Relaxed structures: C2/m BaBiO3(10-1) on Fm-3m GeTe(110)

1 cell of BaBiO3(10-1) on 2 of GeTe(110), with [010] along [001]; the film is strained by −2.9% and −3.1% in the plane and +2.5% along its normal. The learned potential PET-MAD placed the film on the substrate, for up to three pairs of terminations. DFT then relaxed up to 6 Å on each side of the interface, with the rest of the substrate held and the rest of the film rigid, and the same atoms of each slab alone.

The interface (16 Ba, 16 Bi, 22 Ge, 48 O and 22 Te atoms), relaxed in r2SCAN+rVV10:
124
Lattice="0 5.9447 0 -8.4071 0 0 0 0 60.48" pbc="T T F"
Te -8.405 2.885 6.51
Te -4.201 2.885 6.51
Ge -8.404 0.172 6.804
Ge -4.2 0.172 6.804
Ge -6.302 3.04 8.398
Ge -2.098 3.04 8.398
Te -6.303 5.878 8.64
Te -2.099 5.878 8.64
Te -4.204 2.919 10.841
Te 0 2.919 10.841
Ge -8.405 0.193 10.924
Ge -4.202 0.193 10.924
Te -6.305 0 12.877
Te -2.102 0 12.877
Ge -6.305 2.972 12.877
Ge -2.102 2.972 12.877
Ge -4.204 0 14.978
Ge 0 0 14.978
Te -4.204 2.972 14.978
Te 0 2.972 14.978
Te -6.305 0 17.08
Te -2.102 0 17.08
Ge -6.305 2.972 17.08
Ge -2.102 2.972 17.08
Ge -4.204 0 19.182
Ge 0 0 19.182
Te -4.204 2.972 19.182
Te 0 2.972 19.182
Te -6.305 0 21.284
Te -2.102 0 21.284
Ge -6.305 2.972 21.284
Ge -2.102 2.972 21.284
Te -4.235 2.968 23.315
Te -0.025 2.968 23.308
Ge -4.048 0.145 23.442
Ge -8.236 0.157 23.453
Te -2.044 0.115 25.434
Te -6.259 0.106 25.458
Ge -6.294 3.175 25.676
Ge -2.102 3.169 25.687
Te -0.068 3.128 27.588
Te -4.266 3.176 27.566
Ge -3.686 0.253 27.725
Ge -7.95 0.157 27.758
O -2.778 0.362 29.225
O -7.089 0.227 29.312
Bi -7.016 4.162 30.649
Bi -2.784 4.177 30.649
Ba -4.928 1.153 30.947
Ba -0.78 1.179 30.92
O -4.913 4.442 30.898
O -0.669 4.486 31.217
O -2.951 2.7 32.239
O -2.92 5.661 32.19
O -6.842 2.647 32.348
O -6.837 5.645 32.331
O -0.663 1.205 33.5
Ba -4.906 4.172 33.738
Ba -0.701 4.176 33.84
Bi -7.055 1.182 33.891
Bi -2.799 1.195 33.911
O -5.019 1.152 34.186
O -7.328 2.618 35.39
O -7.341 5.67 35.373
O -2.449 2.721 35.531
O -2.441 5.615 35.553
O -4.797 4.103 36.539
Ba -0.685 1.177 37.032
Bi -6.982 4.157 37.05
Bi -2.779 4.155 37.05
Ba -4.87 1.19 37.065
O -0.759 4.186 37.556
O -3.12 2.698 38.548
O -3.107 5.591 38.565
O -6.627 2.642 38.728
O -6.635 5.693 38.706
O -0.576 1.131 39.714
Bi -6.965 1.182 40.225
Bi -2.761 1.185 40.225
Ba -4.871 4.15 40.207
Ba -0.648 4.162 40.24
O -4.945 1.213 40.731
O -7.293 2.618 41.741
O -7.306 5.67 41.724
O -2.414 2.721 41.882
O -2.406 5.615 41.903
O -4.762 4.103 42.889
Ba -4.835 1.19 43.415
Ba -0.65 1.177 43.382
Bi -6.947 4.157 43.401
Bi -2.744 4.155 43.401
O -0.724 4.186 43.906
O -3.085 2.698 44.899
O -3.071 5.591 44.916
O -6.592 2.642 45.079
O -6.6 5.693 45.057
O -0.541 1.131 46.065
Bi -6.93 1.182 46.576
Bi -2.726 1.185 46.576
Ba -4.836 4.15 46.558
Ba -0.613 4.162 46.591
O -4.91 1.213 47.082
O -7.258 2.618 48.091
O -7.271 5.67 48.074
O -2.379 2.721 48.232
O -2.371 5.615 48.254
O -4.702 4.092 49.26
Ba -4.67 1.196 49.712
Bi -6.891 4.201 49.728
Ba -0.649 1.208 49.77
Bi -2.69 4.156 49.771
O -0.657 4.174 50.176
O -6.682 0.186 51.021
O -2.917 2.511 51.169
O -2.995 5.54 51.268
O -6.697 3.097 51.803
O -0.504 1.468 52.56
Bi -6.857 1.251 52.781
Ba -0.602 4.4 52.833
Bi -2.691 1.564 53.119
Ba -4.747 4.417 53.09
O -4.886 1.499 53.325
O -2.586 3.4 53.989
O -7.01 5.579 53.981

The strained slab of C2/m BaBiO3(10-1) alone (16 Ba, 16 Bi and 48 O atoms), relaxed in r2SCAN+rVV10:
80
Lattice="0 5.9447 0 -8.4071 0 0 0 0 38.4" pbc="T T F"
O -2.774 0.08 7.009
O -6.999 1.904 7.203
Bi -2.789 4.025 7.241
Bi -6.969 3.778 7.964
O -4.72 4.001 8.212
Ba -0.746 0.969 8.33
O -0.917 3.978 8.331
Ba -4.803 0.987 8.356
O -6.854 5.762 9.856
O -3.035 2.558 9.99
O -6.918 2.824 9.952
O -2.978 5.579 10.112
Ba -0.814 4.117 11.04
O -0.745 1.193 11.059
Ba -4.902 4.13 11.145
Bi -7.057 1.187 11.354
Bi -2.829 1.157 11.423
O -4.939 1.194 11.845
O -7.362 2.61 12.83
O -7.376 5.662 12.813
O -2.484 2.713 12.971
O -2.476 5.606 12.992
O -4.831 4.095 13.978
Ba -4.904 1.181 14.504
Ba -0.72 1.169 14.471
Bi -7.017 4.149 14.489
Bi -2.813 4.146 14.49
O -0.794 4.177 14.995
O -3.155 2.69 15.988
O -3.141 5.582 16.005
O -6.67 5.685 16.146
O -6.662 2.634 16.168
O -0.61 1.122 17.154
Ba -4.906 4.141 17.647
Bi -6.999 1.174 17.665
Bi -2.795 1.176 17.665
Ba -0.683 4.154 17.68
O -4.98 1.205 18.171
O -7.327 2.61 19.18
O -7.341 5.662 19.163
O -2.449 2.713 19.321
O -2.441 5.606 19.343
O -4.796 4.095 20.329
Ba -0.685 1.169 20.822
Bi -6.981 4.149 20.84
Bi -2.778 4.146 20.84
Ba -4.869 1.181 20.855
O -0.758 4.177 21.346
O -3.12 2.69 22.339
O -3.106 5.582 22.356
O -6.627 2.634 22.518
O -6.635 5.685 22.497
O -0.575 1.122 23.504
Bi -6.964 1.174 24.016
Bi -2.76 1.176 24.016
Ba -4.871 4.141 23.997
Ba -0.648 4.154 24.03
O -4.945 1.205 24.521
O -7.292 2.61 25.531
O -7.306 5.662 25.514
O -2.413 2.713 25.672
O -2.406 5.606 25.694
O -4.737 4.083 26.7
Ba -4.705 1.188 27.152
Ba -0.683 1.2 27.209
Bi -2.725 4.147 27.211
Bi -6.926 4.193 27.168
O -0.692 4.165 27.615
O -6.717 0.177 28.46
O -2.951 2.503 28.608
O -3.03 5.532 28.708
O -6.732 3.089 29.243
O -0.538 1.46 30
Bi -6.892 1.243 30.22
Ba -0.636 4.392 30.273
Ba -4.782 4.409 30.53
Bi -2.726 1.556 30.558
O -4.921 1.49 30.764
O -2.62 3.391 31.428
O -7.045 5.571 31.421

The interface (16 Ba, 16 Bi, 22 Ge, 48 O and 22 Te atoms), relaxed in r2SCAN+rVV10:
124
Lattice="0 5.9447 0 -8.4071 0 0 0 0 61.44" pbc="T T F"
Te -8.405 2.885 6.91
Te -4.201 2.885 6.91
Ge -8.404 0.172 7.203
Ge -4.2 0.172 7.203
Ge -6.302 3.04 8.797
Ge -2.098 3.04 8.797
Te -6.303 5.878 9.04
Te -2.099 5.878 9.04
Te -4.204 2.919 11.24
Te 0 2.919 11.24
Ge -8.405 0.193 11.323
Ge -4.202 0.193 11.323
Te -6.305 0 13.276
Te -2.102 0 13.276
Ge -6.305 2.972 13.276
Ge -2.102 2.972 13.276
Ge -4.204 0 15.378
Ge 0 0 15.378
Te -4.204 2.972 15.378
Te 0 2.972 15.378
Te -6.305 0 17.48
Te -2.102 0 17.48
Ge -6.305 2.972 17.48
Ge -2.102 2.972 17.48
Ge -4.204 0 19.581
Ge 0 0 19.581
Te -4.204 2.972 19.581
Te 0 2.972 19.581
Te -6.305 0 21.683
Te -2.102 0 21.683
Ge -6.305 2.972 21.683
Ge -2.102 2.972 21.683
Te -8.4 2.962 23.745
Te -4.26 2.964 23.808
Ge -8.167 0.118 23.855
Ge -4.191 0.117 23.884
Te -2.116 0.048 25.806
Te -6.229 0.014 25.907
Ge -1.996 3.146 25.931
Ge -6.042 3.22 26.014
Te -8.385 3.015 28.01
Te -4.042 3.046 27.963
Ge -3.462 0.217 28.2
Ge -0.013 0.095 28.273
O -1.847 0.117 29.153
O -1.012 3.137 29.812
O -7.61 0.243 29.919
Bi -5.337 1.203 30.94
Bi -1.149 1.25 31.054
Ba -3.08 4.231 31.173
Ba -7.468 4.081 31.379
O -3.271 1.465 31.501
O -5.357 5.429 32.094
O -5.831 2.326 32.725
O -0.961 5.535 32.732
O -0.839 2.602 32.868
O -3.243 4.011 33.785
Ba -3.28 1.158 34.225
Bi -5.371 4.076 34.328
Bi -1.211 4.115 34.316
Ba -7.563 1.111 34.363
O -7.562 4.177 34.752
O -1.559 2.678 35.789
O -1.545 5.571 35.806
O -5.074 5.673 35.947
O -5.066 2.622 35.969
O -7.421 1.111 36.955
Ba -3.31 4.13 37.448
Bi -5.403 1.162 37.466
Bi -1.199 1.165 37.466
Ba -7.494 4.142 37.481
O -3.384 1.193 37.972
O -5.731 2.598 38.982
O -5.745 5.65 38.965
O -0.852 2.701 39.123
O -0.845 5.595 39.144
O -3.2 4.083 40.13
Ba -7.496 1.157 40.623
Bi -5.385 4.137 40.642
Bi -1.182 4.135 40.642
Ba -3.273 1.17 40.656
O -7.569 4.165 41.147
O -1.524 2.678 42.14
O -1.51 5.571 42.157
O -5.031 2.622 42.32
O -5.038 5.673 42.298
O -7.386 1.111 43.306
Bi -5.368 1.162 43.817
Bi -1.164 1.165 43.817
Ba -7.459 4.142 43.832
Ba -3.275 4.13 43.799
O -3.349 1.193 44.323
O -5.696 2.598 45.332
O -5.71 5.65 45.315
O -0.817 2.701 45.473
O -0.81 5.595 45.495
O -3.165 4.083 46.481
Ba -7.461 1.157 46.974
Ba -3.238 1.17 47.007
Bi -5.35 4.137 46.992
Bi -1.147 4.135 46.992
O -7.535 4.165 47.498
O -1.489 2.678 48.491
O -1.475 5.571 48.508
O -5.003 5.673 48.649
O -4.996 2.622 48.67
O -7.339 1.212 49.691
Ba -3.259 4.154 50.108
Bi -5.319 1.185 50.157
Bi -1.125 1.235 50.223
Ba -7.365 4.181 50.184
O -3.3 1.156 50.615
O -1.004 3.136 51.452
O -5.584 2.695 51.614
O -5.683 5.666 51.629
O -0.933 0.112 52.458
O -3.292 4.296 52.707
Ba -3.353 1.208 53.293
Bi -5.283 4.194 53.322
Bi -1.117 4.171 53.282
O -7.361 4.074 53.35
Ba -7.082 1.233 53.564
O -5.073 2.599 54.498
O -5.154 5.825 54.474

The strained slab of C2/m BaBiO3(10-1) alone (16 Ba, 16 Bi and 48 O atoms), relaxed in r2SCAN+rVV10:
80
Lattice="0 5.9447 0 -8.4071 0 0 0 0 38.4" pbc="T T F"
O -1.474 2.699 6.91
O -1.368 5.415 6.959
Ba -7.865 4.067 7.929
Bi -1.278 1.113 8.084
Bi -5.439 1.154 8.139
O -7.611 1.238 8.192
Ba -3.193 4.103 8.175
O -3.276 0.982 8.695
O -5.603 5.194 8.881
O -1.061 2.593 9.827
O -0.936 5.573 9.816
O -5.541 2.164 9.985
O -3.29 4.142 10.853
Ba -7.625 1.113 11.231
Bi -5.444 4.049 11.236
Ba -3.298 1.138 11.305
Bi -1.26 4.109 11.286
O -7.645 4.043 11.736
O -1.581 2.68 12.764
O -1.567 5.573 12.781
O -5.088 2.624 12.944
O -5.096 5.675 12.922
O -7.444 1.113 13.93
Bi -5.426 1.164 14.441
Bi -1.222 1.167 14.441
Ba -3.332 4.132 14.423
Ba -7.517 4.144 14.456
O -3.406 1.195 14.947
O -5.767 5.652 15.94
O -5.754 2.6 15.957
O -0.875 2.703 16.098
O -0.867 5.597 16.119
O -3.223 4.085 17.105
Ba -7.518 1.159 17.599
Ba -3.295 1.172 17.631
Bi -5.408 4.139 17.616
Bi -1.205 4.137 17.617
O -7.592 4.168 18.122
O -1.546 2.68 19.115
O -1.532 5.573 19.132
O -5.053 2.624 19.295
O -5.061 5.675 19.273
O -7.409 1.113 20.281
Bi -5.391 1.164 20.792
Bi -1.187 1.167 20.792
Ba -7.482 4.144 20.807
Ba -3.297 4.132 20.774
O -3.371 1.195 21.298
O -5.718 2.6 22.307
O -5.732 5.652 22.29
O -0.84 2.703 22.448
O -0.832 5.597 22.47
O -3.188 4.085 23.456
Ba -7.483 1.159 23.949
Ba -3.26 1.172 23.982
Bi -5.373 4.139 23.967
Bi -1.17 4.137 23.967
O -7.557 4.168 24.473
O -1.511 2.68 25.466
O -1.497 5.573 25.483
O -5.018 2.624 25.645
O -5.026 5.675 25.624
O -7.361 1.214 26.666
Bi -5.341 1.187 27.132
Ba -3.282 4.156 27.083
Bi -1.147 1.237 27.198
Ba -7.388 4.183 27.159
O -3.322 1.158 27.59
O -1.027 3.138 28.427
O -5.607 2.696 28.589
O -5.705 5.668 28.604
O -0.956 0.114 29.433
O -3.314 4.298 29.683
Ba -3.375 1.21 30.268
O -7.384 4.076 30.325
Bi -5.305 4.197 30.297
Bi -1.14 4.173 30.257
Ba -7.104 1.235 30.539
O -5.177 5.827 31.449
O -5.096 2.601 31.473
